Relaxed point defects in MgZnHf2N4 (R3m)

Each is one defect in a periodic cell, named by the atoms that it adds and removes. Nearby atoms may have rearranged, and its site needn't be the most stable one. Unless it was free, the lattice is the bulk crystal's, which may come from another functional.

Zn in place of one N atom (Hf18Mg9N35Zn10, charge -3), loosely relaxed in r2SCAN:
72
Lattice="-9.6515 0 0 -4.8258 8.3584 0 -1.6086 -0.9287 -10.4387" pbc="T T T"
N -8.032 -0.921 -10.359
N -4.822 -0.922 -10.376
N -9.639 1.863 -10.357
N -3.221 1.86 -10.367
N -11.251 4.648 -10.381
N -8.034 4.642 -10.376
N -4.826 4.635 -10.366
N -6.431 7.429 -10.36
N -6.424 1.861 -10.347
Hf -9.655 -0.003 -9.061
Hf -6.438 -0.005 -9.069
Hf -3.22 -0.005 -9.069
Hf -11.264 2.787 -9.093
Hf -8.048 2.781 -9.068
Hf -4.828 2.782 -9.072
Hf -12.868 5.565 -9.092
Hf -9.658 5.568 -9.093
Hf -6.44 5.564 -9.074
N -11.26 0.964 -8.075
N -14.453 6.485 -8.07
N -8.067 6.486 -8.07
N -8.039 0.93 -8.022
N -4.825 0.929 -8.024
N -12.866 3.719 -8.041
N -9.649 3.721 -8.042
N -6.433 3.717 -8.025
N -11.258 6.501 -8.038
Zn -11.268 1.246 -6.158
Zn -14.195 6.348 -6.157
Zn -8.333 6.352 -6.155
Zn -8.061 0.926 -6.117
Zn -4.815 0.933 -6.118
Zn -12.858 3.735 -6.136
Zn -9.663 3.724 -6.135
Zn -6.437 3.705 -6.12
Zn -11.266 6.488 -6.131
Zn -6.437 7.43 -5.651
N -6.438 1.863 -4.993
N -9.61 1.961 -5.006
N -3.265 1.97 -5.014
N -8.096 4.557 -5.003
N -4.774 4.555 -5.007
N -11.257 4.656 -4.998
N -12.767 7.426 -4.991
N -9.762 7.434 -4.992
Hf -9.686 -0.035 -3.859
Hf -3.189 -0.032 -3.86
Hf -6.438 5.588 -3.867
Hf -6.435 -0.006 -3.696
Hf -11.263 2.756 -3.72
Hf -8.037 2.768 -3.692
Hf -4.835 2.77 -3.692
Hf -12.881 5.563 -3.712
Hf -9.644 5.56 -3.71
N -8.03 0.948 -2.576
N -4.84 0.939 -2.575
N -1.607 0.976 -2.613
N -9.66 3.725 -2.583
N -6.438 3.717 -2.571
N -3.218 3.721 -2.597
N -11.263 6.497 -2.58
N -8.086 6.484 -2.625
N -4.783 6.492 -2.624
Mg -9.651 1.837 -1.172
Mg -3.212 1.833 -1.17
Mg -8.015 4.656 -1.179
Mg -4.846 4.655 -1.169
Mg -12.884 7.438 -1.173
Mg -9.628 7.445 -1.181
Mg -6.43 7.434 -1.223
Mg -6.431 1.865 -1.133
Mg -11.258 4.641 -1.15

Zn in place of one N atom (Hf18Mg9N35Zn10, charge +2, atomic moments summing to 0.7 μB), loosely relaxed in r2SCAN:
72
Lattice="-9.6515 0 0 -4.8258 8.3584 0 -1.6086 -0.9287 -10.4387" pbc="T T T"
N -8.037 4.648 -10.35
N -4.819 4.652 -10.353
N -6.423 7.429 -10.357
N -9.651 1.854 -10.335
N -6.423 1.859 -10.338
N -3.202 1.856 -10.329
N -11.249 4.648 -10.315
N -12.869 7.434 -10.344
N -9.643 7.43 -10.345
Hf -6.435 5.529 -9.158
Hf -9.613 0.014 -9.132
Hf -3.249 0.011 -9.141
Hf -9.66 5.564 -9.052
Hf -6.434 0.007 -9.023
Hf -11.258 2.778 -9.016
Hf -8.033 2.779 -9.015
Hf -4.828 2.78 -9.015
Hf -12.859 5.566 -9.029
N -11.257 0.872 -7.952
N -8.049 0.923 -8.019
N -4.809 0.923 -8.023
N -12.857 3.721 -8.003
N -9.649 3.722 -8.005
N -6.428 3.732 -8.021
N -14.51 6.518 -7.974
N -11.252 6.5 -8.012
N -7.994 6.521 -7.972
Zn -6.431 7.398 -6.892
Zn -8.031 0.933 -6.133
Zn -4.839 0.922 -6.136
Zn -11.272 1.3 -6.077
Zn -12.839 3.724 -6.112
Zn -9.692 3.717 -6.113
Zn -6.448 3.699 -6.136
Zn -14.127 6.289 -6.108
Zn -8.415 6.279 -6.124
Zn -11.264 6.484 -6.119
N -9.642 1.902 -4.997
N -6.437 1.868 -4.994
N -3.237 1.903 -4.991
N -8.059 4.631 -4.981
N -4.805 4.617 -4.973
N -11.257 4.665 -4.961
N -12.839 7.434 -5.01
N -9.662 7.442 -5.001
Hf -9.629 0.017 -3.751
Hf -4.819 2.774 -3.758
Hf -6.444 -0.012 -3.735
Hf -3.262 0.037 -3.713
Hf -8.056 2.765 -3.737
Hf -6.434 5.478 -3.725
Hf -12.861 5.558 -3.671
Hf -9.661 5.56 -3.66
Hf -11.267 2.782 -3.634
N -8.008 6.536 -2.677
N -4.866 6.533 -2.687
N -8.063 0.93 -2.639
N -4.828 0.93 -2.62
N -1.612 0.952 -2.598
N -9.646 3.727 -2.583
N -6.44 3.735 -2.602
N -3.23 3.726 -2.59
N -11.261 6.52 -2.59
Mg -6.439 7.431 -1.175
Mg -9.645 1.866 -1.122
Mg -6.404 1.888 -1.11
Mg -3.238 1.873 -1.112
Mg -11.252 4.644 -1.068
Mg -8.028 4.62 -1.09
Mg -4.829 4.595 -1.112
Mg -12.846 7.439 -1.13
Mg -9.659 7.453 -1.096

Zn in place of one N atom (Hf18Mg9N35Zn10, charge +4, atomic moments summing to 0.6 μB), relaxed in r2SCAN:
72
Lattice="-9.6515 0 0 -4.8258 8.3584 0 -1.6086 -0.9287 -10.4387" pbc="T T T"
N -9.65 1.876 -10.359
N -6.428 1.877 -10.351
N -11.249 4.655 -10.364
N -4.83 4.662 -10.36
N -3.21 1.868 -10.327
N -8.034 4.688 -10.341
N -12.865 7.431 -10.343
N -9.612 7.424 -10.331
N -6.449 7.427 -10.337
Hf -9.772 5.548 -9.284
Hf -6.312 5.553 -9.274
Hf -3.213 0.141 -9.205
Hf -8.046 2.724 -9.202
Hf -9.651 -0.006 -9.03
Hf -6.438 -0.005 -9.032
Hf -11.255 2.786 -9.023
Hf -4.841 2.79 -9
Hf -12.871 5.609 -8.995
N -11.29 0.932 -8.034
N -4.783 0.934 -8.036
N -8.039 0.954 -8.048
N -12.866 3.722 -8.022
N -9.605 3.782 -7.995
N -6.478 3.788 -7.993
N -14.524 6.491 -8.036
N -11.21 6.489 -8.041
Zn -8.051 4.601 -7.045
Zn -8.057 0.92 -6.155
Zn -10.102 3.477 -6.167
Zn -5.999 3.486 -6.159
Zn -11.314 0.912 -6.128
Zn -4.773 0.917 -6.131
Zn -12.872 3.711 -6.117
Zn -14.478 6.498 -6.138
Zn -11.273 6.49 -6.144
Zn -8.05 6.789 -6.097
N -9.671 1.865 -5.02
N -6.416 1.863 -5.018
N -3.219 1.879 -4.982
N -11.285 4.658 -5.012
N -8.04 4.703 -5.045
N -4.801 4.656 -5.012
N -12.87 7.448 -5.027
N -9.651 7.463 -5.03
N -6.443 7.467 -5.03
Hf -9.649 -0.005 -3.764
Hf -6.444 -0.003 -3.789
Hf -8.044 2.787 -3.805
Hf -9.654 5.572 -3.765
Hf -6.438 5.569 -3.765
Hf -3.217 0.008 -3.68
Hf -11.273 2.774 -3.679
Hf -4.818 2.773 -3.692
Hf -12.872 5.577 -3.749
N -8.041 0.954 -2.66
N -6.449 3.737 -2.651
N -4.829 6.518 -2.653
N -4.834 0.936 -2.605
N -1.607 0.938 -2.608
N -9.639 3.732 -2.642
N -3.221 3.73 -2.594
N -11.26 6.52 -2.642
N -8.048 6.506 -2.643
Mg -6.443 1.821 -1.166
Mg -9.59 1.876 -1.18
Mg -8.051 4.612 -1.226
Mg -4.814 4.627 -1.198
Mg -6.42 7.447 -1.177
Mg -12.81 7.475 -1.195
Mg -9.718 7.468 -1.192
Mg -3.26 1.884 -1.142
Mg -11.261 4.673 -1.148

Zn in place of one N atom (Hf18Mg9N35Zn10, charge -2, atomic moments summing to 0.7 μB), loosely relaxed in r2SCAN:
72
Lattice="-9.6515 0 0 -4.8258 8.3584 0 -1.6086 -0.9287 -10.4387" pbc="T T T"
N -8.038 -0.919 -10.359
N -4.822 -0.921 -10.371
N -9.641 1.863 -10.358
N -6.429 1.861 -10.351
N -3.218 1.858 -10.361
N -8.034 4.643 -10.368
N -4.826 4.641 -10.36
N -11.252 4.652 -10.378
N -6.43 7.432 -10.351
Hf -6.438 -0.001 -9.062
Hf -3.222 -0.003 -9.061
Hf -11.263 2.787 -9.075
Hf -8.047 2.784 -9.058
Hf -4.83 2.784 -9.063
Hf -12.869 5.568 -9.082
Hf -9.66 5.57 -9.084
Hf -6.444 5.565 -9.062
Hf -9.655 -0.001 -9.047
N -11.262 0.96 -8.051
N -8.066 6.489 -8.055
N -8.04 0.932 -8.017
N -4.824 0.93 -8.022
N -12.868 3.72 -8.037
N -9.651 3.721 -8.036
N -6.433 3.718 -8.02
N -14.457 6.492 -8.046
N -11.259 6.504 -8.035
Zn -8.071 0.924 -6.117
Zn -4.842 0.939 -6.121
Zn -11.285 1.255 -6.141
Zn -12.837 3.723 -6.134
Zn -9.649 3.725 -6.134
Zn -6.443 3.712 -6.12
Zn -14.189 6.291 -6.145
Zn -8.362 6.393 -6.149
Zn -11.284 6.487 -6.131
Zn -6.424 7.42 -5.667
N -6.432 1.864 -4.991
N -9.607 1.965 -5.002
N -3.255 1.969 -5.005
N -8.091 4.568 -4.995
N -4.756 4.559 -4.999
N -11.255 4.657 -4.987
N -12.783 7.428 -4.981
N -9.771 7.429 -4.992
Hf -9.644 -0.026 -3.816
Hf -3.197 -0.014 -3.841
Hf -6.444 5.552 -3.821
Hf -6.417 -0.014 -3.701
Hf -11.249 2.762 -3.705
Hf -8.035 2.761 -3.702
Hf -4.821 2.771 -3.702
Hf -12.868 5.556 -3.695
Hf -9.648 5.554 -3.711
N -8.04 0.937 -2.598
N -4.824 0.927 -2.594
N -1.605 0.951 -2.624
N -9.657 3.722 -2.586
N -6.432 3.727 -2.594
N -3.213 3.719 -2.587
N -11.255 6.494 -2.582
N -8.048 6.497 -2.646
N -4.805 6.501 -2.631
Mg -3.213 1.837 -1.152
Mg -8.019 4.649 -1.154
Mg -9.627 7.447 -1.164
Mg -6.431 7.436 -1.192
Mg -9.649 1.842 -1.145
Mg -6.431 1.866 -1.124
Mg -11.256 4.642 -1.13
Mg -4.84 4.651 -1.145
Mg -12.878 7.441 -1.145

Hf in place of one N atom (Hf19Mg9N35Zn9, charge +1, atomic moments summing to 1.4 μB), loosely relaxed in r2SCAN:
72
Lattice="-9.6515 0 0 -4.8258 8.3584 0 -1.6086 -0.9287 -10.4387" pbc="T T T"
N -8.041 4.649 -10.355
N -9.64 7.42 -10.357
N -6.429 7.428 -10.38
N -9.654 1.855 -10.326
N -6.426 1.858 -10.332
N -3.199 1.852 -10.333
N -11.252 4.647 -10.299
N -4.819 4.656 -10.336
N -12.87 7.425 -10.331
Hf -3.282 0.03 -9.253
Hf -6.44 5.5 -9.254
Hf -9.584 0.036 -9.224
Hf -9.678 5.556 -9.076
Hf -6.436 0.011 -9.019
Hf -11.259 2.797 -9.024
Hf -8.029 2.779 -9.012
Hf -4.837 2.779 -9.018
Hf -12.858 5.565 -9.034
N -8.053 0.92 -8.023
N -4.801 0.917 -8.034
N -12.863 3.719 -8.01
N -9.648 3.726 -8.012
N -6.43 3.741 -8.029
N -11.251 6.501 -8.017
N -11.256 0.85 -7.925
N -14.541 6.54 -7.925
N -7.992 6.528 -7.947
Hf -6.456 7.424 -6.89
Zn -8.023 0.941 -6.12
Zn -4.842 0.929 -6.13
Zn -12.836 3.74 -6.104
Zn -9.692 3.72 -6.106
Zn -6.446 3.702 -6.126
Zn -8.567 6.214 -6.089
Zn -11.294 6.473 -6.111
Zn -11.272 1.378 -5.968
Zn -14.078 6.247 -5.998
N -6.434 1.865 -5.001
N -9.603 1.981 -4.98
N -3.266 1.983 -4.98
N -8.063 4.596 -4.986
N -4.766 4.556 -4.968
N -12.773 7.426 -4.985
N -9.728 7.439 -4.992
N -11.25 4.664 -4.94
Hf -9.726 -0.044 -3.923
Hf -3.179 -0.007 -3.873
Hf -6.429 5.562 -3.823
Hf -6.44 0.011 -3.696
Hf -8.038 2.754 -3.701
Hf -4.832 2.766 -3.727
Hf -11.26 2.796 -3.631
Hf -12.857 5.559 -3.633
Hf -9.654 5.567 -3.634
N -8.036 0.937 -2.613
N -4.821 0.925 -2.597
N -1.61 0.951 -2.636
N -6.431 3.735 -2.587
N -8.036 6.513 -2.65
N -4.816 6.509 -2.649
N -9.643 3.73 -2.544
N -3.222 3.72 -2.546
N -11.25 6.513 -2.542
Mg -6.443 7.43 -1.281
Mg -9.635 1.839 -1.203
Mg -6.382 1.89 -1.156
Mg -3.27 1.853 -1.19
Mg -4.849 4.586 -1.177
Mg -12.872 7.453 -1.209
Mg -9.639 7.46 -1.157
Mg -11.249 4.647 -1.087
Mg -8.013 4.63 -1.144

Hf in place of one N atom (Hf19Mg9N35Zn9, charge +3), loosely relaxed in r2SCAN:
72
Lattice="-9.6515 0 0 -4.8258 8.3584 0 -1.6086 -0.9287 -10.4387" pbc="T T T"
N -4.8 -0.922 -10.401
N -11.304 4.623 -10.382
N -8.016 4.659 -10.403
N -6.427 7.426 -10.356
N -12.816 1.859 -10.338
N -9.633 1.875 -10.32
N -6.421 1.853 -10.338
N -14.449 4.67 -10.339
N -12.84 7.419 -10.319
Hf -9.708 5.525 -9.453
Hf -3.234 0.076 -9.232
Hf -6.356 5.511 -9.234
Hf -9.618 0.009 -9.076
Hf -6.41 0.004 -9.053
Hf -8.018 2.79 -9.064
Hf -12.856 5.568 -9.058
Hf -11.258 2.782 -9.037
Hf -4.835 2.781 -8.992
N -4.777 0.908 -8.055
N -6.42 3.763 -8.054
N -11.262 0.883 -7.985
N -8.02 0.939 -8.029
N -12.839 3.731 -8.023
N -9.581 3.907 -7.983
N -14.525 6.52 -7.982
N -11.051 6.458 -7.953
Zn -6.864 7.204 -7.035
Hf -9.172 5.893 -6.648
Zn -4.815 0.893 -6.156
Zn -9.771 3.315 -6.212
Zn -6.459 3.732 -6.156
Zn -11.763 6.441 -6.212
Zn -7.992 0.922 -6.135
Zn -11.293 1.108 -6.073
Zn -12.879 3.705 -6.122
Zn -14.373 6.383 -6.073
N -8.061 4.648 -5.087
N -11.244 4.688 -5.062
N -9.662 7.436 -5.056
N -9.655 1.843 -4.987
N -6.444 1.856 -5.035
N -3.222 1.886 -5.017
N -4.817 4.633 -5.011
N -12.889 7.454 -4.997
N -6.334 7.489 -5.035
Hf -6.416 -0.015 -3.775
Hf -3.227 -0.046 -3.824
Hf -8.034 2.783 -3.766
Hf -4.845 2.766 -3.783
Hf -9.658 5.572 -3.784
Hf -6.471 5.57 -3.825
Hf -9.655 -0.016 -3.722
Hf -11.263 2.777 -3.671
Hf -12.872 5.56 -3.669
N -4.821 0.924 -2.654
N -6.446 3.731 -2.654
N -8.033 6.514 -2.673
N -8.02 0.947 -2.63
N -1.615 0.934 -2.646
N -9.655 3.707 -2.624
N -3.239 3.715 -2.607
N -11.278 6.518 -2.603
N -4.834 6.501 -2.641
Mg -6.399 7.442 -1.253
Mg -9.594 1.877 -1.167
Mg -6.417 1.856 -1.155
Mg -3.264 1.865 -1.193
Mg -8.033 4.565 -1.241
Mg -4.837 4.594 -1.19
Mg -12.816 7.464 -1.172
Mg -9.71 7.468 -1.243
Mg -11.259 4.642 -1.141

Hf in place of one N atom (Hf19Mg9N35Zn9, charge +5), loosely relaxed in r2SCAN:
72
Lattice="-9.6515 0 0 -4.8258 8.3584 0 -1.6086 -0.9287 -10.4387" pbc="T T T"
N -7.961 -0.888 -10.355
N -11.174 4.689 -10.415
N -11.201 -0.901 -10.286
N -4.714 -0.881 -10.34
N -12.78 1.884 -10.324
N -9.561 1.913 -10.312
N -6.373 1.903 -10.312
N -14.423 4.707 -10.342
N -7.95 4.702 -10.313
Hf -9.635 5.586 -9.405
Hf -12.811 5.577 -9.211
Hf -6.265 5.568 -9.153
Hf -9.579 0.071 -9.124
Hf -6.321 0.077 -9.136
Hf -3.13 0.15 -9.146
Hf -11.226 2.831 -9.119
Hf -7.922 2.837 -9.094
Hf -4.763 2.821 -8.94
N -12.772 3.787 -8.051
N -7.957 0.93 -7.957
N -4.725 0.942 -8.032
N -11.15 1.037 -8.01
N -6.372 3.798 -8.016
N -14.321 6.548 -7.994
N -11.138 6.508 -7.989
N -9.603 3.992 -7.934
Zn -12.657 7.215 -6.943
Zn -9.711 2.718 -6.6
Hf -10.165 5.561 -6.474
Zn -7.742 6.705 -6.486
Zn -5.163 6.229 -6.175
Zn -4.805 0.842 -6.131
Zn -1.763 0.798 -6.139
Zn -12.917 3.658 -6.15
Zn -6.562 3.764 -6.118
Zn -7.851 1.104 -6.045
N -9.589 7.296 -5.086
N -9.605 1.805 -4.975
N -3.187 1.84 -5.026
N -6.364 1.877 -5.002
N -11.247 4.62 -5.009
N -4.811 4.624 -5.012
N -8.056 4.67 -4.964
N -6.413 7.415 -5.045
N -12.838 7.463 -5.003
Hf -6.399 -0.051 -3.796
Hf -9.599 -0.03 -3.765
Hf -11.23 2.769 -3.764
Hf -4.797 2.759 -3.765
Hf -12.816 5.571 -3.801
Hf -3.18 -0.025 -3.746
Hf -8.013 2.798 -3.736
Hf -6.405 5.545 -3.719
Hf -9.545 5.556 -3.601
N -7.998 0.91 -2.638
N -4.782 0.912 -2.649
N -1.571 0.918 -2.642
N -9.614 3.681 -2.59
N -6.394 3.711 -2.605
N -3.167 3.718 -2.632
N -11.228 6.505 -2.627
N -7.987 6.517 -2.584
N -4.784 6.502 -2.632
Mg -9.582 1.875 -1.209
Mg -6.373 1.872 -1.19
Mg -3.156 1.913 -1.199
Mg -11.249 4.62 -1.207
Mg -7.946 4.571 -1.197
Mg -4.732 4.646 -1.195
Mg -12.804 7.476 -1.229
Mg -9.652 7.525 -1.248
Mg -6.316 7.49 -1.209

Hf in place of one N atom (Hf19Mg9N35Zn9, charge +7), loosely relaxed in r2SCAN:
72
Lattice="-9.6515 0 0 -4.8258 8.3584 0 -1.6086 -0.9287 -10.4387" pbc="T T T"
N -8.06 -0.915 -10.341
N -4.802 -0.912 -10.336
N -9.641 1.825 -10.34
N -3.225 1.822 -10.332
N -6.423 1.854 -10.332
N -11.261 4.637 -10.335
N -8.007 4.645 -10.332
N -4.853 4.637 -10.326
Hf -6.44 -0.013 -9.075
Hf -8.054 2.771 -9.073
Hf -4.835 2.768 -9.058
Hf -3.351 0.041 -8.916
Hf -9.537 0.052 -8.914
Hf -11.268 2.801 -8.929
Hf -6.453 5.418 -8.92
Hf -12.845 5.54 -8.932
Hf -9.688 5.54 -8.926
N -11.268 0.871 -8.089
N -14.519 6.509 -8.09
N -8.019 6.506 -8.056
N -8.015 0.938 -8.016
N -4.854 0.939 -7.972
N -12.887 3.695 -7.988
N -9.634 3.69 -8.004
N -6.435 3.669 -7.973
N -11.263 6.521 -8.003
Zn -11.439 1 -6.229
Zn -7.852 1.039 -6.172
Zn -14.516 6.315 -6.23
Zn -8.031 6.511 -6.163
Zn -4.826 0.942 -6.083
Zn -12.875 3.715 -6.105
Zn -9.635 3.733 -6.127
Zn -6.425 3.713 -6.084
Zn -11.253 6.522 -6.125
N -9.645 1.908 -5.082
N -12.831 7.428 -5.082
N -6.471 7.42 -5.092
N -6.429 1.87 -4.971
N -3.204 1.86 -4.983
N -11.274 4.648 -4.993
N -8.023 4.652 -4.994
N -4.825 4.672 -4.985
N -9.645 7.458 -4.992
Hf -9.655 0.003 -4.298
Hf -6.402 -0.008 -3.763
Hf -3.252 -0.012 -3.774
Hf -11.258 2.819 -3.784
Hf -8.034 2.82 -3.766
Hf -6.462 5.549 -3.773
Hf -12.839 5.555 -3.781
Hf -9.65 5.576 -3.78
Hf -4.817 2.79 -3.692
N -9.649 3.762 -2.669
N -11.226 6.493 -2.667
N -8.076 6.491 -2.662
N -8.158 0.876 -2.606
N -4.821 0.921 -2.631
N -1.479 0.865 -2.608
N -6.448 3.736 -2.633
N -3.194 3.737 -2.637
N -4.824 6.665 -2.6
Hf -9.642 0.02 -1.573
Mg -6.412 1.863 -1.093
Mg -3.23 1.864 -1.091
Mg -9.652 2.587 -1.085
Mg -11.286 4.624 -1.128
Mg -8.019 4.636 -1.128
Mg -4.82 4.616 -1.089
Mg -12.251 7.059 -1.079
Mg -7.039 7.073 -1.085
Mg -9.646 7.447 -1.129

Hf in place of one N atom (Hf19Mg9N35Zn9, charge -1), loosely relaxed in r2SCAN:
72
Lattice="-9.6515 0 0 -4.8258 8.3584 0 -1.6086 -0.9287 -10.4387" pbc="T T T"
N -8.042 4.648 -10.352
N -9.642 7.419 -10.354
N -6.43 7.428 -10.381
N -3.208 1.846 -10.338
N -9.653 1.856 -10.32
N -6.428 1.857 -10.325
N -11.253 4.644 -10.291
N -4.826 4.65 -10.334
N -12.868 7.426 -10.322
Hf -9.592 0.029 -9.223
Hf -3.278 0.022 -9.247
Hf -6.444 5.505 -9.243
Hf -6.438 0.007 -9.027
Hf -11.259 2.791 -9.033
Hf -8.034 2.775 -9.025
Hf -4.842 2.776 -9.036
Hf -12.861 5.559 -9.034
Hf -9.666 5.562 -9.049
N -8.052 0.919 -8.02
N -4.806 0.917 -8.032
N -12.869 3.712 -8.014
N -9.648 3.715 -8.013
N -6.433 3.733 -8.027
N -11.258 6.504 -8.015
N -11.259 0.867 -7.943
N -14.526 6.528 -7.945
N -8 6.519 -7.948
Hf -6.439 7.429 -6.874
Zn -8.035 0.937 -6.109
Zn -4.84 0.93 -6.121
Zn -12.832 3.745 -6.102
Zn -9.675 3.744 -6.098
Zn -6.447 3.673 -6.117
Zn -11.267 6.466 -6.102
Zn -11.252 1.385 -5.978
Zn -14.077 6.278 -5.986
Zn -8.45 6.284 -5.98
N -6.435 1.857 -4.996
N -9.598 1.976 -4.971
N -3.276 1.967 -4.987
N -8.082 4.544 -4.978
N -4.775 4.544 -4.98
N -12.757 7.428 -4.966
N -9.777 7.434 -4.969
N -11.255 4.656 -4.942
Hf -3.132 -0.05 -3.956
Hf -6.441 5.658 -3.956
Hf -9.734 -0.054 -3.947
Hf -6.428 0.022 -3.673
Hf -11.262 2.781 -3.651
Hf -8.029 2.775 -3.667
Hf -4.845 2.778 -3.7
Hf -12.87 5.569 -3.649
Hf -9.655 5.572 -3.632
N -8.024 0.95 -2.569
N -4.843 0.944 -2.561
N -1.61 0.96 -2.63
N -6.436 3.719 -2.559
N -3.227 3.718 -2.553
N -8.073 6.496 -2.612
N -4.799 6.503 -2.635
N -9.654 3.728 -2.527
N -11.257 6.504 -2.519
Mg -6.45 7.422 -1.326
Mg -9.642 1.831 -1.221
Mg -3.271 1.83 -1.218
Mg -6.392 1.887 -1.165
Mg -4.875 4.608 -1.213
Mg -8.004 4.659 -1.173
Mg -12.88 7.45 -1.226
Mg -9.622 7.452 -1.175
Mg -11.249 4.648 -1.104

Hf in place of one N atom (Hf19Mg9N35Zn9, charge +2, atomic moments summing to 0.7 μB), loosely relaxed in r2SCAN:
72
Lattice="-9.6515 0 0 -4.8258 8.3584 0 -1.6086 -0.9287 -10.4387" pbc="T T T"
N -8.037 4.649 -10.363
N -9.64 7.421 -10.366
N -6.43 7.427 -10.38
N -9.655 1.853 -10.321
N -6.428 1.858 -10.331
N -3.194 1.853 -10.33
N -11.256 4.643 -10.301
N -4.814 4.662 -10.331
N -12.873 7.424 -10.322
Hf -3.286 0.033 -9.254
Hf -6.444 5.497 -9.259
Hf -9.589 0.035 -9.208
Hf -9.692 5.554 -9.125
Hf -6.433 0.015 -9.015
Hf -11.259 2.797 -9.017
Hf -8.027 2.783 -9.006
Hf -4.836 2.782 -9.005
Hf -12.866 5.567 -9.019
N -8.051 0.923 -8.026
N -4.798 0.917 -8.033
N -12.86 3.72 -8.007
N -9.646 3.742 -8.011
N -6.429 3.744 -8.028
N -11.23 6.496 -8.016
N -7.989 6.529 -7.956
N -11.261 0.827 -7.91
N -14.553 6.548 -7.904
Hf -6.479 7.403 -6.878
Zn -8.706 6.106 -6.214
Zn -7.997 0.936 -6.131
Zn -4.831 0.928 -6.13
Zn -12.838 3.748 -6.105
Zn -9.718 3.674 -6.113
Zn -6.44 3.712 -6.127
Zn -11.311 6.478 -6.114
Zn -11.286 1.366 -5.962
Zn -14.082 6.27 -5.98
N -6.432 1.869 -4.998
N -9.608 1.98 -4.986
N -3.262 1.995 -4.969
N -8.041 4.649 -5.002
N -4.754 4.561 -4.961
N -12.743 7.427 -4.994
N -9.635 7.447 -5.014
N -11.234 4.672 -4.94
Hf -9.738 -0.044 -3.955
Hf -3.237 0.036 -3.785
Hf -6.402 5.526 -3.775
Hf -6.463 0.011 -3.701
Hf -8.044 2.747 -3.714
Hf -4.83 2.776 -3.74
Hf -11.257 2.809 -3.631
Hf -12.839 5.557 -3.634
Hf -9.63 5.572 -3.625
N -1.601 0.935 -2.655
N -4.827 6.519 -2.667
N -8.038 0.932 -2.635
N -4.82 0.926 -2.6
N -9.632 3.732 -2.552
N -6.436 3.729 -2.595
N -11.243 6.521 -2.554
N -8.021 6.525 -2.646
N -3.211 3.726 -2.54
Mg -6.432 7.435 -1.271
Mg -9.628 1.837 -1.197
Mg -3.269 1.875 -1.166
Mg -4.833 4.58 -1.162
Mg -12.874 7.459 -1.201
Mg -6.389 1.888 -1.145
Mg -11.247 4.649 -1.074
Mg -8.015 4.614 -1.139
Mg -9.659 7.462 -1.145

Hf in place of one N atom (Hf19Mg9N35Zn9, charge +4, atomic moments summing to 0.7 μB), loosely relaxed in r2SCAN:
72
Lattice="-9.6515 0 0 -4.8258 8.3584 0 -1.6086 -0.9287 -10.4387" pbc="T T T"
N -4.795 -0.92 -10.41
N -11.29 4.621 -10.385
N -8.011 4.656 -10.407
N -16.068 7.43 -10.368
N -12.809 1.866 -10.336
N -9.625 1.878 -10.321
N -6.412 1.859 -10.33
N -14.43 4.682 -10.332
N -12.829 7.423 -10.319
Hf -9.718 5.526 -9.457
Hf -3.223 0.085 -9.254
Hf -6.362 5.516 -9.253
Hf -9.593 0.026 -9.098
Hf -6.4 0.008 -9.04
Hf -11.241 2.787 -9.022
Hf -8.014 2.798 -9.04
Hf -4.826 2.78 -8.989
Hf -12.86 5.574 -9.045
N -4.754 0.906 -8.055
N -6.412 3.777 -8.056
N -11.246 0.883 -7.992
N -8.009 0.94 -8.029
N -12.827 3.735 -8.019
N -9.561 3.936 -7.963
N -14.508 6.527 -7.99
N -10.987 6.465 -7.943
Zn -6.723 7.268 -7.1
Hf -8.999 5.967 -6.656
Zn -4.85 0.894 -6.16
Zn -6.477 3.715 -6.162
Zn -11.617 6.456 -6.15
Zn -8.05 0.92 -6.139
Zn -11.316 1.169 -6.095
Zn -9.83 3.436 -6.15
Zn -12.9 3.697 -6.121
Zn -14.303 6.335 -6.094
N -8.129 4.664 -5.117
N -9.692 7.364 -5.109
N -9.673 1.849 -5.001
N -6.458 1.855 -5.041
N -3.249 1.869 -5.016
N -11.299 4.636 -4.989
N -4.843 4.623 -5.014
N -12.895 7.433 -5.011
N -6.386 7.471 -5.035
Hf -9.679 -0.027 -3.758
Hf -6.454 -0.009 -3.774
Hf -3.223 -0.047 -3.828
Hf -8.053 2.752 -3.77
Hf -4.863 2.754 -3.779
Hf -6.469 5.572 -3.824
Hf -11.293 2.767 -3.671
Hf -12.892 5.534 -3.669
Hf -9.689 5.542 -3.692
N -4.847 0.905 -2.673
N -1.639 0.909 -2.654
N -6.47 3.72 -2.672
N -8.061 6.497 -2.686
N -4.861 6.494 -2.655
N -8.043 0.931 -2.647
N -9.656 3.698 -2.618
N -3.253 3.699 -2.594
N -11.28 6.514 -2.621
Mg -6.396 7.448 -1.254
Mg -9.592 1.875 -1.166
Mg -3.269 1.865 -1.187
Mg -8.013 4.542 -1.229
Mg -4.841 4.583 -1.185
Mg -12.822 7.468 -1.173
Mg -9.714 7.497 -1.232
Mg -6.409 1.864 -1.142
Mg -11.264 4.63 -1.106
